Relaxed structures from a DFT study of gaseous TiCl4(NH3); name: amminetetrachlorotitanium

They can include metastable forms and fragments. An ion may have rearranged or come apart. Learned potentials proposed many of the starting structures.

The neutral form of TiCl4(NH3) (4 Cl, 3 H, 1 N and 1 Ti atoms, singlet), relaxed in ωB97X-D3(BJ):
9
pbc="F F F"
Ti 0.305 -0.921 0.175
Cl 0.977 -2.968 0.56
Cl -1.785 -1.385 -0.351
Cl 1.708 -0.441 -1.455
Cl 0.712 -0.087 2.175
N -0.397 1.203 -0.229
H 0.364 1.859 -0.088
H -1.157 1.45 0.397
H -0.726 1.291 -1.185

The cation of TiCl4(NH3) (4 Cl, 3 H, 1 N and 1 Ti atoms, charge +1, doublet), relaxed in ωB97X-D3(BJ):
9
pbc="F F F"
Ti -0.281 -0.36 0.737
Cl -2.148 -1.338 1.68
Cl 0.088 1.278 2.036
Cl 1.191 -1.877 0.915
Cl -2.094 -0.501 -0.703
N 0.677 0.576 -0.951
H 1.637 0.822 -0.709
H 0.719 -0.035 -1.766
H 0.211 1.435 -1.241

The anion of TiCl4(NH3) (4 Cl, 3 H, 1 N and 1 Ti atoms, charge -1, doublet), relaxed in ωB97X-D3(BJ):
9
pbc="F F F"
Ti 0.319 -0.911 0.189
Cl 1.112 -3.056 0.577
Cl -1.928 -1.378 -0.232
Cl 1.794 -0.409 -1.544
Cl 0.606 0.027 2.306
N -0.395 1.202 -0.276
H 0.369 1.854 -0.149
H -1.149 1.429 0.361
H -0.729 1.244 -1.231
